Relaxed structures from a DFT study of these cases:
- an O vacancy with added N near the interface of amorphous Al2O3 on amorphous In3GaZn2O8
- an O vacancy near the interface of amorphous Al2O3 on amorphous In3GaZn2O8

They can include metastable forms and reference structures, such as a clean host or a free molecule. Learned potentials proposed many of the starting structures, and made any amorphous part.

A periodic cell (Al52Ga10In30NO157Zn20, charge +1), relaxed in r2SCAN:
270
Lattice="11 0 0 0 11 0 0 0 26.1985" pbc="T T T"
O 0.333 10.041 0.224
O 7.54 9.468 0.266
In 8.219 3.504 0.439
O 5.508 7.145 0.62
In 2.551 3.719 0.675
Zn 6.951 0.241 0.827
Zn 3.619 0.312 0.789
O 9.213 5.175 1.013
Ga 5.713 5.255 1.072
In 3.443 7.434 1.14
In 9.389 9.089 1.115
O 5.963 3.169 1.168
O 1.295 7.705 1.187
O 3.84 5.2 1.435
In 0.087 5.99 1.467
O 9.17 2.219 1.726
Zn 0.039 2.386 1.662
O 3.268 9.651 1.754
O 3.284 2.015 1.917
Zn 1.335 9.711 1.98
O 1.024 3.954 2.295
O 5.845 0.102 2.424
O 9.441 7.47 2.431
O 0.859 0.76 2.584
O 8.85 10.515 2.582
Zn 8.45 5.717 2.727
In 5.318 2.102 2.815
O 6.52 5.628 2.761
O 3.938 7.243 3.189
Zn 4.122 5.182 3.439
Ga 10.314 0.07 3.545
Ga 2.334 1.523 3.479
Zn 8.865 2.728 3.549
O 0.567 6.493 3.643
O 0.234 9.417 3.64
In 4.286 9.445 3.583
O 7.158 1.962 3.942
O 9.437 4.505 4.025
Ga 10.191 7.719 4.142
O 4.708 3.521 4.215
O 6.162 8.914 4.198
In 7.262 10.695 4.151
O 3.569 0.374 4.269
In 0.644 4.415 4.347
Zn 2.309 7.114 4.317
O 10.055 1.512 4.608
In 6.416 6.884 4.583
O 2.648 5.283 4.837
O 1.778 2.567 4.888
O 8.538 7.129 5.033
O 2.958 8.714 5.227
Zn 1.186 9.475 5.372
In 6.324 2.876 5.635
O 8.866 10.165 5.556
O 6.847 4.994 5.686
O 10.853 8.094 5.916
Zn 4.307 0.504 6.049
O 6.343 0.48 5.977
In 8.955 5.008 6.072
In 3.166 3.884 6.185
O 0.101 4.828 6.338
O 5.17 6.946 6.287
In 9.171 1.046 6.469
Zn 1.198 1.574 6.518
O 4.528 2.372 6.616
O 8.156 2.957 6.737
O 1.239 10.648 6.847
In 8.88 8.423 6.86
Zn 0.394 6.563 7.08
In 3.894 8.266 7.138
Zn 5.867 5.486 7.325
O 10.646 1.902 7.554
O 4.294 10.312 7.616
O 2.131 2.846 7.715
O 9.371 6.445 7.663
O 1.8 7.763 7.87
O 7.174 8.755 8.018
In 6.426 10.767 7.996
O 4.18 4.728 8.079
Ga 0.95 9.476 8.202
O 8.354 0.55 8.361
In 4 2.57 8.699
In 7.788 2.777 8.834
O 10.189 9.178 8.778
O 5.951 1.726 8.885
O 6.844 4.824 8.914
In 0.399 3.042 9.067
Zn 8.643 5.61 9.25
O 4.37 8.063 9.265
O 9.463 3.861 9.665
Zn 2.314 7.512 9.808
O 1.809 9.68 9.834
In 3.939 10.143 9.857
O 3.243 1.116 10.011
In 6.575 8.209 9.959
In 9.299 0.078 10.126
In 4.862 5.201 10.054
O 6.056 10.258 10.202
Ga 10.182 8.057 10.317
O 10.84 1.397 10.414
O 1.87 3.725 10.362
O 8.525 7.218 10.402
O 0.56 6.917 10.599
Zn 1.47 0.454 10.651
O 4.662 3.252 10.713
O 7.97 1.664 10.844
Zn 5.982 1.63 10.886
O 3.232 6.309 11.052
O 6.035 6.503 11.16
Ga 3.027 2.713 11.537
O 9.884 9.529 11.492
In 9.28 2.946 11.78
In 1.467 5.302 11.795
O 3.729 9.559 11.998
Zn 7.905 6.367 12.107
O 2.108 1.265 12.323
In 4.493 7.508 12.272
O 10.861 4.045 12.364
O 7.965 4.508 12.53
O 5.285 1.268 12.648
O 6.267 8.616 12.596
Zn 5.523 10.386 12.722
O 2.896 4.048 12.822
O 10.007 1.432 13.276
Ga 9.938 8.967 13.258
O 8.72 7.565 13.464
Ga 0.822 1.449 13.572
In 2.453 9.515 13.623
O 0.637 8.398 13.715
O 0.956 5.667 14.018
O 3.396 7.568 13.983
Ga 5.872 2.106 14.14
Al 10.973 4.244 14.083
O 5.679 3.955 14.207
Al 7.545 4.231 14.218
Zn 3.836 4.533 14.309
O 7.678 2.438 14.454
In 7.147 8.541 14.499
O 6.344 10.473 14.618
O 1.272 10.966 14.577
O 0.935 2.906 14.692
O 9.404 9.932 14.776
O 9.452 4.515 14.935
Al 0.774 7.106 14.922
In 9.118 1.087 15.163
O 7.294 5.745 15.275
O 3.025 9.403 15.729
O 10.217 7.27 15.826
Al 3.636 7.665 15.81
O 5.221 1.607 15.859
O 4.042 5.793 15.874
Al 8.99 5.974 15.863
O 5.607 7.719 15.858
Al 6.121 0.105 16.22
O 1.923 6.909 16.228
O 3.007 3.555 16.268
Al 5.778 5.872 16.288
Al 9.749 8.969 16.259
Al 1.785 10.553 16.252
Al 1.23 2.655 16.427
O 10.391 2.065 16.643
O 8.061 8.505 16.581
Al 2.38 5.214 16.677
O 7.797 0.429 16.751
O 2.09 1.178 16.841
Al 4.573 2.923 16.885
O 0.243 9.75 16.957
O 5.786 4.211 17.14
O 0.656 4.293 17.08
O 5.443 9.909 17.336
Al 9.778 3.564 17.376
O 8.891 5.151 17.43
Al 6.489 8.353 17.38
O 8.049 2.895 17.872
O 6.548 6.453 17.887
O 3.909 7.786 17.867
Al 7.3 4.501 18.06
O 2.55 10.322 18.242
Al 7.901 1.219 18.325
Al 4.061 9.459 18.337
O 4.273 2.115 18.408
O 2.529 5.317 18.453
Al 2.662 1.221 18.63
Al 0.82 9.626 18.664
O 1.446 2.514 18.865
Al 2.793 6.963 18.936
Al 1.095 4.346 19.061
O 1.413 8.018 19.108
O 6.454 0.617 19.151
O 10.252 3.442 19.174
O 6.758 8.622 19.166
O 9.296 0.856 19.345
O 10.118 8.923 19.337
O 10.91 5.767 19.439
Al 10.895 1.778 19.554
Al 6.829 6.924 19.582
O 0.59 0.07 19.679
Al 5.107 1.608 19.946
Al 10.935 7.441 19.913
N 7.567 4.771 19.961
Al 9.496 4.826 20.044
O 8.322 6.221 20.099
O 4.486 9.404 20.145
O 3.384 0.934 20.324
Al 6.355 10.052 20.281
Al 9.529 10.324 20.262
O 3.307 6.846 20.605
O 5.732 6.416 20.839
O 1.758 4.352 20.914
O 5.932 2.888 20.953
O 7.972 10.168 21.028
O 0.41 1.884 21.301
O 5.564 0.42 21.375
Al 6.094 4.686 21.372
Al 4.717 7.835 21.358
Al 3.768 10.579 21.458
Al 0.87 0.166 21.57
O 0.143 7.392 21.636
O 2.067 9.859 21.58
O 9.9 4.57 21.713
Al 2.891 5.514 21.679
O 10.341 10.36 21.824
O 6.127 8.803 21.939
Al 1.332 3.095 22.105
O 4.309 4.575 22.211
Al 6.494 1.715 22.319
Al 1.691 8.174 22.463
Al 0.119 5.724 22.617
Al 7.522 9.58 22.636
O 8.148 2.316 22.72
O 3.567 8.282 22.661
O 7.149 4.899 22.866
O 1.861 6.312 22.874
O 2.742 2.393 22.982
Al 8.783 4.119 23.033
O 3.971 10.934 23.279
O 0.671 4.039 23.402
O 6.998 0.082 23.548
O 0.989 0.425 23.473
Al 4.096 3.4 23.528
O 8.895 8.858 23.503
Al 10.354 9.949 23.511
O 5.559 2.415 23.686
O 9.758 5.875 23.78
Al 2.635 0.856 23.901
O 0.689 8.792 23.891
O 4.939 6.41 24.078
Al 8.534 1.516 24.288
Al 6.486 5.754 24.285
Al 4.096 7.882 24.275
Al 5.389 10.786 24.352
Al 9.17 7.349 24.471
O 9.795 0.303 24.61
O 9.331 3.345 24.633
O 5.346 9.083 24.831
O 7.488 7.087 24.906
Al 0.06 3.807 25.02
O 3.958 3.365 25.306
Al 0.521 0.575 25.389
O 2.759 8.027 25.383
O 2.342 0.58 25.573
Al 5.65 2.579 25.603
O 6.536 4.576 25.595
O 7.43 1.78 25.661
Al 0.969 8.383 25.666
O 5.163 0.754 25.822
O 10.21 7.76 25.819
O 0.449 2.293 25.9
Al 6.5 8.213 25.872
O 0.989 4.935 26.005

A periodic cell (Al52Ga10In30NO157Zn20, charge +1), relaxed in r2SCAN:
270
Lattice="11 0 0 0 11 0 0 0 26.1985" pbc="T T T"
O 0.323 10.046 0.225
O 7.53 9.427 0.3
In 8.214 3.509 0.381
O 5.437 7.079 0.377
In 2.516 3.73 0.645
Zn 3.56 0.34 0.8
Zn 6.937 0.199 0.866
Ga 5.689 5.246 1.004
O 9.182 5.189 0.958
In 3.446 7.445 1.112
O 1.32 7.717 1.149
In 9.406 9.104 1.11
O 5.992 3.216 1.151
O 3.823 5.204 1.411
In 0.065 6.024 1.427
O 9.153 2.25 1.709
Zn 0.02 2.42 1.65
O 3.264 9.662 1.742
O 3.285 2.048 1.915
Zn 1.331 9.714 1.969
O 1.007 3.984 2.273
O 9.451 7.467 2.409
O 5.834 0.114 2.466
O 0.854 0.791 2.569
O 8.84 10.538 2.564
O 6.498 5.709 2.681
Zn 8.431 5.723 2.687
In 5.325 2.13 2.801
O 3.967 7.269 3.152
Zn 4.13 5.2 3.409
Ga 10.307 0.098 3.527
Ga 2.326 1.554 3.474
Zn 8.862 2.76 3.532
O 0.584 6.523 3.612
O 0.223 9.44 3.619
In 4.293 9.486 3.569
O 7.159 1.991 3.933
O 9.429 4.542 3.999
Ga 10.196 7.727 4.123
O 4.724 3.549 4.195
O 6.16 8.94 4.207
In 7.264 10.721 4.165
O 3.553 0.402 4.272
In 0.648 4.451 4.322
Zn 2.331 7.136 4.285
O 10.047 1.54 4.592
In 6.41 6.909 4.565
O 2.662 5.306 4.814
O 1.775 2.604 4.879
O 8.537 7.159 5.013
O 2.957 8.739 5.197
Zn 1.183 9.497 5.354
O 8.875 10.201 5.546
In 6.325 2.905 5.625
O 6.846 5.026 5.667
O 10.854 8.114 5.894
Zn 4.304 0.546 6.048
O 6.344 0.521 5.98
In 8.956 5.039 6.055
In 3.16 3.924 6.19
O 0.103 4.866 6.308
O 5.146 6.957 6.262
In 9.173 1.082 6.463
Zn 1.2 1.601 6.506
O 4.532 2.416 6.616
O 8.15 2.992 6.735
In 8.889 8.447 6.833
O 1.223 10.672 6.83
Zn 0.396 6.592 7.071
In 3.893 8.303 7.113
Zn 5.86 5.513 7.313
O 10.648 1.948 7.534
O 4.293 10.349 7.612
O 2.134 2.865 7.707
O 9.371 6.471 7.651
O 1.798 7.794 7.852
O 7.163 8.78 7.949
In 6.424 10.803 7.998
O 4.185 4.755 8.091
Ga 0.951 9.506 8.196
O 8.356 0.583 8.359
In 3.996 2.604 8.709
In 7.784 2.805 8.835
O 10.192 9.213 8.788
O 5.948 1.751 8.91
O 6.845 4.873 8.914
In 0.404 3.054 9.073
O 4.372 8.082 9.227
Zn 8.665 5.636 9.253
O 9.465 3.878 9.654
Zn 2.335 7.541 9.79
O 1.827 9.704 9.819
In 6.574 8.194 9.863
In 3.958 10.165 9.872
O 3.255 1.141 10.025
In 9.289 0.093 10.13
In 4.883 5.231 10.07
O 6.082 10.229 10.191
O 1.901 3.745 10.334
Ga 10.198 8.094 10.332
O 10.84 1.404 10.402
O 8.537 7.254 10.395
O 0.577 6.947 10.582
Zn 1.473 0.461 10.656
O 4.668 3.283 10.732
Zn 5.984 1.707 10.927
O 7.968 1.686 10.852
O 3.257 6.344 11.046
O 6.047 6.581 11.162
Ga 3.017 2.723 11.543
O 9.903 9.562 11.517
In 9.287 2.962 11.782
In 1.49 5.332 11.765
O 3.729 9.578 12.004
Zn 7.913 6.442 12.126
O 2.091 1.271 12.325
O 10.912 4.018 12.307
In 4.503 7.544 12.296
O 7.953 4.549 12.461
O 5.29 1.27 12.68
O 2.892 4.068 12.815
O 6.231 8.655 12.751
Zn 5.554 10.416 12.762
O 9.996 1.448 13.316
Ga 9.942 9.028 13.299
O 8.715 7.631 13.495
Ga 0.814 1.424 13.593
In 2.469 9.526 13.658
O 0.628 8.433 13.771
Al 0.025 4.244 14.021
O 0.952 5.705 13.95
O 3.408 7.578 14.004
O 5.666 3.953 14.127
Al 7.509 4.242 14.136
Ga 5.855 2.098 14.2
Zn 3.842 4.54 14.303
O 7.662 2.476 14.462
In 7.177 8.63 14.592
O 1.318 10.985 14.631
O 0.992 2.918 14.661
O 6.524 10.625 14.718
O 9.481 4.545 14.791
Al 0.762 7.096 14.929
O 9.435 9.973 14.855
In 9.08 1.137 15.22
O 7.28 5.739 15.222
O 3.078 9.419 15.737
Al 8.976 5.907 15.776
Al 3.635 7.674 15.843
O 5.159 1.61 15.902
O 4.05 5.799 15.861
O 10.188 7.218 15.857
O 5.65 7.706 15.923
O 1.925 6.909 16.218
Al 6.164 0.192 16.332
O 3.027 3.549 16.316
Al 5.784 5.876 16.256
Al 9.793 8.946 16.305
Al 1.814 10.525 16.325
Al 1.325 2.667 16.381
O 10.385 2.154 16.615
O 8.082 8.602 16.649
Al 2.433 5.247 16.716
O 7.721 0.84 16.942
O 2.013 1.164 16.942
Al 4.528 2.865 17.003
O 0.748 4.349 16.996
O 0.294 9.665 16.99
O 5.763 4.187 17.064
O 8.801 4.896 17.278
O 5.508 9.898 17.34
Al 10.108 3.715 17.351
Al 6.523 8.339 17.449
O 6.679 6.385 17.931
O 3.92 7.768 17.879
Al 7.183 4.586 18.036
O 2.561 10.235 18.211
Al 4.109 9.454 18.331
O 4.179 2.013 18.512
O 2.658 5.338 18.489
Al 7.775 1.281 18.653
Al 0.86 9.534 18.729
Al 2.49 1.115 18.773
O 1.414 2.603 18.924
O 7.399 3.017 18.885
O 10.03 3.349 19.091
Al 2.892 6.984 19.084
Al 1.34 4.373 19.224
O 1.39 7.896 19.229
O 6.828 8.566 19.208
O 6.357 0.488 19.291
O 10.178 8.976 19.348
O 9.287 0.809 19.414
O 0.755 0.19 19.544
Al 10.836 1.815 19.543
O 0.046 5.576 19.452
Al 7.203 6.911 19.659
N 7.548 4.263 19.849
Al 10.685 7.294 19.907
Al 9.441 4.829 20.005
O 8.889 6.598 19.952
Al 4.966 1.433 20.064
O 4.496 9.438 20.068
Al 9.437 10.26 20.286
Al 6.278 9.911 20.354
O 3.258 0.816 20.479
O 3.585 6.678 20.696
O 6.082 6.214 20.844
O 1.897 4.28 20.986
O 5.767 2.691 21.098
O 7.92 10.163 21.088
O 0.371 1.889 21.295
Al 6.168 4.446 21.302
Al 0.909 0.172 21.452
O 5.49 0.235 21.513
O 1.951 9.75 21.512
Al 3.723 10.278 21.535
O 0.117 7.31 21.628
O 9.864 4.54 21.698
Al 2.969 5.442 21.779
Al 4.991 7.394 21.755
O 10.362 10.388 21.755
O 6.222 8.662 21.943
Al 1.336 3.041 22.132
Al 6.451 1.542 22.348
O 4.371 4.502 22.329
Al 1.639 8.133 22.395
Al 0.113 5.709 22.604
O 3.609 8.417 22.553
O 8.113 2.187 22.692
Al 7.545 9.529 22.686
O 7.172 4.754 22.827
Al 8.76 3.93 22.948
O 1.908 6.323 22.865
O 2.711 2.322 23.017
O 0.942 0.363 23.45
O 0.682 4.037 23.381
O 3.894 10.838 23.38
Al 4.11 3.248 23.535
O 5.111 6.687 23.546
O 8.968 8.871 23.502
Al 10.436 9.998 23.458
O 7.028 0.03 23.618
O 5.522 2.199 23.755
Al 2.568 0.787 23.91
O 9.867 5.867 23.856
O 0.699 8.761 23.869
Al 6.502 5.76 24.14
Al 4.108 8.034 24.2
Al 8.467 1.411 24.286
Al 5.364 10.857 24.383
Al 9.228 7.35 24.453
O 9.785 0.285 24.622
O 9.298 3.311 24.582
O 7.505 7.082 24.812
O 5.385 9.129 24.818
Al 0.003 3.877 24.984
O 3.956 3.338 25.308
O 2.792 8.02 25.331
Al 0.462 0.61 25.421
O 6.427 4.602 25.479
O 2.276 0.618 25.595
Al 5.635 2.551 25.633
Al 0.978 8.383 25.633
O 7.412 1.761 25.679
O 10.22 7.758 25.841
Al 6.529 8.201 25.808
O 5.153 0.737 25.916
O 0.402 2.347 25.881
O 0.978 4.967 25.981

A periodic cell (Al52Ga10In30NO157Zn20, charge +1), relaxed in r2SCAN:
270
Lattice="11 0 0 0 11 0 0 0 26.1985" pbc="T T T"
O 7.551 9.473 0.246
O 0.345 10.047 0.218
In 8.2 3.512 0.467
O 5.515 7.168 0.616
In 2.572 3.718 0.675
Zn 6.969 0.24 0.818
Zn 3.619 0.311 0.783
O 9.235 5.164 1.019
O 5.983 3.147 1.149
Ga 5.726 5.279 1.061
In 3.445 7.438 1.134
In 9.395 9.084 1.107
O 1.296 7.712 1.173
O 3.859 5.202 1.429
In 0.103 5.989 1.472
O 9.176 2.211 1.718
Zn 0.046 2.388 1.66
O 3.274 9.651 1.75
O 3.293 2.006 1.912
Zn 1.34 9.704 1.98
O 1.041 3.948 2.292
O 5.863 0.095 2.417
O 9.459 7.467 2.424
O 0.867 0.761 2.583
O 8.862 10.504 2.581
O 6.535 5.628 2.749
Zn 8.468 5.715 2.735
In 5.334 2.092 2.806
O 3.936 7.239 3.184
Zn 4.133 5.175 3.439
Ga 10.325 0.063 3.544
Ga 2.346 1.52 3.482
Zn 8.877 2.711 3.552
O 0.578 6.486 3.639
O 0.248 9.413 3.645
In 4.289 9.436 3.584
O 7.168 1.95 3.945
O 9.447 4.49 4.026
Ga 10.202 7.714 4.142
O 4.724 3.51 4.199
O 6.166 8.906 4.199
In 7.27 10.686 4.156
O 3.58 0.366 4.269
In 0.654 4.407 4.344
Zn 2.319 7.104 4.327
O 10.056 1.495 4.615
In 6.428 6.877 4.589
O 2.662 5.27 4.835
O 1.784 2.559 4.893
O 8.55 7.118 5.025
O 2.959 8.709 5.232
Zn 1.189 9.472 5.387
In 6.324 2.871 5.631
O 8.867 10.154 5.567
O 6.856 4.988 5.685
O 10.859 8.082 5.916
O 6.354 0.474 5.988
Zn 4.32 0.494 6.053
In 8.965 4.986 6.077
In 3.152 3.885 6.211
O 0.116 4.827 6.331
O 5.161 6.924 6.278
In 9.168 1.034 6.482
Zn 1.193 1.573 6.528
O 4.526 2.369 6.612
O 8.143 2.946 6.749
In 8.89 8.407 6.867
O 1.204 10.646 6.864
Zn 0.396 6.554 7.089
In 3.896 8.25 7.142
Zn 5.871 5.475 7.326
O 10.629 1.96 7.525
O 4.301 10.298 7.617
O 2.131 2.83 7.736
O 9.371 6.421 7.667
O 1.799 7.749 7.878
O 7.17 8.732 8.003
In 6.437 10.751 8.008
O 4.177 4.715 8.079
Ga 0.94 9.46 8.215
O 8.365 0.544 8.388
In 4.008 2.543 8.699
O 10.184 9.145 8.781
O 5.956 1.708 8.906
In 7.788 2.771 8.852
O 6.836 4.818 8.921
In 0.384 3.027 9.087
Zn 8.64 5.6 9.264
O 4.377 8.033 9.258
O 9.452 3.854 9.709
Zn 2.291 7.5 9.825
O 1.813 9.655 9.84
In 6.568 8.171 9.94
In 3.948 10.12 9.86
O 3.247 1.091 10.004
In 4.832 5.203 10.055
In 9.274 0.081 10.178
O 6.07 10.219 10.202
Ga 10.166 8.048 10.334
O 10.848 1.367 10.401
O 1.823 3.731 10.393
O 8.51 7.201 10.42
O 0.539 6.903 10.622
Zn 1.479 0.435 10.652
O 4.639 3.248 10.713
Zn 5.968 1.643 10.911
O 7.961 1.68 10.877
O 3.211 6.301 11.064
O 6.022 6.486 11.172
Ga 3.003 2.724 11.54
O 9.867 9.518 11.508
In 9.254 2.965 11.842
In 1.434 5.301 11.842
O 3.731 9.536 11.988
Zn 7.885 6.387 12.151
O 2.109 1.264 12.318
In 4.485 7.482 12.293
O 10.816 4.069 12.466
O 7.973 4.535 12.624
O 6.254 8.587 12.641
O 5.29 1.227 12.661
Zn 5.529 10.353 12.719
O 2.88 4.048 12.825
O 10.018 1.428 13.281
Ga 9.934 8.964 13.283
O 8.707 7.575 13.496
Ga 0.834 1.453 13.578
In 2.456 9.504 13.616
O 0.639 8.385 13.71
O 3.376 7.577 13.99
O 0.977 5.653 14.072
Ga 5.883 1.989 14.195
O 5.616 3.848 14.229
Al 7.407 4.194 14.246
Al 10.987 4.235 14.191
Zn 3.783 4.439 14.366
O 7.685 2.422 14.452
In 7.129 8.551 14.544
O 1.275 10.951 14.558
O 0.958 2.875 14.732
O 6.349 10.5 14.655
O 9.414 9.947 14.791
Al 0.787 7.112 14.943
In 9.155 1.103 15.184
O 9.558 4.451 15.225
O 7.295 5.697 15.276
O 3.052 9.415 15.742
O 10.228 7.289 15.821
Al 3.65 7.666 15.815
O 5.244 1.567 15.932
O 4.034 5.793 15.855
Al 8.968 6.021 15.93
O 5.604 7.724 15.864
Al 1.79 10.55 16.226
Al 6.16 0.07 16.294
O 3.028 3.547 16.267
Al 5.762 5.873 16.316
O 1.933 6.931 16.253
Al 9.755 8.975 16.266
Al 1.238 2.645 16.486
O 8.075 8.479 16.583
O 10.399 2.08 16.692
Al 2.391 5.218 16.672
O 7.841 0.46 16.769
O 2.111 1.154 16.834
Al 4.6 2.933 16.902
O 0.258 9.76 16.948
O 0.693 4.327 17.057
Al 9.758 3.692 17.23
O 5.776 4.221 17.162
O 5.508 9.867 17.426
O 8.926 5.306 17.543
Al 6.55 8.208 17.471
O 8.051 3.05 17.804
O 6.552 6.439 17.852
O 3.9 7.772 17.869
Al 7.272 4.712 18.115
Al 7.943 1.383 18.267
Al 4.067 9.431 18.329
O 2.573 10.323 18.286
O 4.246 2.148 18.427
O 2.534 5.31 18.453
Al 2.67 1.218 18.619
Al 0.829 9.642 18.65
O 1.451 2.522 18.802
Al 2.764 6.959 18.912
Al 1.069 4.365 19.026
O 6.474 0.769 19.077
O 10.277 3.493 19.115
O 1.4 8.035 19.09
O 6.893 8.686 19.194
O 9.279 0.938 19.337
O 10.104 8.953 19.333
O 10.919 5.803 19.447
Al 10.886 1.83 19.494
O 0.555 0.09 19.647
Al 5.086 1.661 19.943
Al 10.926 7.472 19.903
N 7.595 4.776 20.021
Al 9.496 4.846 20.006
Al 6.421 10.228 20.069
O 8.296 6.24 20.225
O 4.552 9.367 20.16
Al 9.547 10.395 20.222
O 3.378 0.941 20.331
Al 7.004 7.375 20.342
O 3.23 6.866 20.605
O 5.65 6.353 20.787
O 1.748 4.355 20.9
O 5.926 2.865 20.99
O 7.963 10.235 20.985
O 5.583 0.373 21.304
O 0.422 1.901 21.256
Al 6.091 4.667 21.341
Al 4.655 7.782 21.305
Al 3.777 10.568 21.426
Al 0.876 0.183 21.524
O 2.069 9.855 21.544
O 0.139 7.419 21.629
O 9.93 4.566 21.686
Al 2.878 5.5 21.666
O 6.421 8.417 21.816
O 10.336 10.395 21.798
Al 1.321 3.107 22.09
O 4.292 4.566 22.204
Al 6.511 1.667 22.334
Al 1.694 8.185 22.435
Al 0.123 5.74 22.585
O 3.628 8.318 22.644
Al 7.549 9.577 22.578
O 8.157 2.313 22.734
O 7.142 4.909 22.855
O 1.87 6.339 22.862
O 2.732 2.399 22.974
Al 8.792 4.159 23
O 3.975 10.943 23.242
O 0.988 0.425 23.441
O 0.689 4.062 23.398
O 6.91 0.013 23.46
Al 4.099 3.391 23.519
O 8.92 8.891 23.471
Al 10.383 9.99 23.487
O 5.556 2.389 23.682
O 9.745 5.899 23.736
Al 2.632 0.855 23.867
O 0.707 8.813 23.873
O 4.92 6.378 24.099
Al 8.646 1.635 24.316
Al 6.487 5.76 24.277
Al 4.095 7.858 24.269
Al 5.368 10.774 24.345
Al 9.174 7.376 24.438
O 9.817 0.335 24.605
O 9.359 3.383 24.621
O 5.348 9.065 24.793
O 7.49 7.107 24.872
Al 0.091 3.826 25.018
O 3.972 3.353 25.302
Al 0.54 0.58 25.391
O 2.76 8.029 25.371
O 2.358 0.574 25.544
O 7.453 1.783 25.628
Al 5.658 2.554 25.589
O 6.559 4.603 25.606
Al 0.971 8.39 25.648
O 5.177 0.735 25.821
O 10.211 7.772 25.793
O 0.465 2.302 25.892
Al 6.507 8.222 25.852
O 1.015 4.947 26.007
